Relaxed surfaces of Pd3Se2 (R32)

Miller indices refer to the conventional cell with roughly a = 6.5 Å, c = 7.9 Å. A slab's termination, or an adsorbate's site, needn't be the most stable one. Unless it was free, the lattice is the bulk crystal's, which may come from another functional.

A (10-11) slab with OH added as an adsorbate (HOPd12Se8), relaxed in r2SCAN with the first 10 atoms held:
22
Lattice="4.5348 4.5559 0 -4.577 4.5559 0 0 0 21.1388" pbc="T T F"
Se -1.134 3.452 5.866
Se 3.422 3.452 5.866
Pd -0.135 1.19 6.043
Pd -0.156 5.746 6.043
Pd -3.417 3.419 7.026
Pd 1.138 3.419 7.026
Pd -1.156 4.45 8.235
Pd 3.4 4.45 8.235
Se -3.392 5.678 8.176
Se 1.164 5.678 8.176
Pd 0.126 1.087 10.388
Se -1.17 3.285 10.411
Pd -0.072 5.557 10.476
Se 3.371 3.41 10.556
Pd 0.987 7.822 11.623
Pd 1.192 3.328 11.671
Pd 3.287 5.06 12.651
Se -3.299 5.53 12.659
Pd -1.206 4.149 12.752
Se 0.862 5.574 12.78
O -1.229 2.247 13.901
H -0.433 2.204 14.445

A (10-11) slab with OH added as an adsorbate (HOPd12Se8), relaxed in r2SCAN with the first 10 atoms held:
22
Lattice="4.5348 4.5559 0 -4.577 4.5559 0 0 0 21.1388" pbc="T T F"
Se -1.134 3.452 5.866
Se 3.422 3.452 5.866
Pd -0.135 1.19 6.043
Pd -0.156 5.746 6.043
Pd -3.417 3.419 7.026
Pd 1.138 3.419 7.026
Pd -1.156 4.45 8.235
Pd 3.4 4.45 8.235
Se -3.392 5.678 8.176
Se 1.164 5.678 8.176
Pd 0.076 1.037 10.421
Se -1.153 3.281 10.447
Pd 0.004 5.606 10.404
Se -1.212 7.923 10.502
Pd 1.105 3.316 11.636
Pd 1.092 7.826 11.595
Pd -1.221 4.494 12.615
Pd 3.368 4.594 12.721
Se -3.425 5.57 12.717
Se 1.007 5.578 12.732
O 3.159 4.912 14.67
H 4.025 5.029 15.078

A (10-11) slab with O2H added as an adsorbate (HO2Pd12Se8), relaxed in r2SCAN with the first 10 atoms held:
23
Lattice="4.5348 4.5559 0 -4.577 4.5559 0 0 0 21.1388" pbc="T T F"
Se -1.134 3.452 5.866
Se 3.422 3.452 5.866
Pd -0.135 1.19 6.043
Pd -0.156 5.746 6.043
Pd -3.417 3.419 7.026
Pd 1.138 3.419 7.026
Pd -1.156 4.45 8.235
Pd 3.4 4.45 8.235
Se -3.392 5.678 8.176
Se 1.164 5.678 8.176
Pd 0.078 5.655 10.392
Se -1.193 7.854 10.432
Pd -0.035 1.025 10.462
Se -1.173 3.393 10.537
Pd 1.02 3.296 11.627
Pd 1.162 7.897 11.637
Pd 3.356 4.227 12.745
Pd -1.27 5 12.658
Se 1.242 5.562 12.667
Se 0.91 1.036 12.764
O -1.279 6.852 13.809
H 0.16 6.705 15.027
O -0.797 6.824 15.151

A (10-11) slab with O2H added as an adsorbate (HO2Pd12Se8), relaxed in r2SCAN with the first 10 atoms held:
23
Lattice="4.5348 4.5559 0 -4.577 4.5559 0 0 0 21.1388" pbc="T T F"
Se -1.134 3.452 5.866
Se 3.422 3.452 5.866
Pd -0.135 1.19 6.043
Pd -0.156 5.746 6.043
Pd -3.417 3.419 7.026
Pd 1.138 3.419 7.026
Pd -1.156 4.45 8.235
Pd 3.4 4.45 8.235
Se -3.392 5.678 8.176
Se 1.164 5.678 8.176
Pd 0.111 1.077 10.4
Se -1.159 3.283 10.43
Pd -0.033 5.567 10.445
Se -1.187 7.957 10.541
Pd 1.046 7.831 11.601
Pd 1.178 3.305 11.651
Pd -1.185 4.278 12.694
Pd 3.342 4.882 12.73
Se -3.34 5.55 12.679
Se 0.952 5.569 12.736
O -1.093 1.328 14.537
O -1.433 2.712 14.532
H -2.388 2.691 14.7
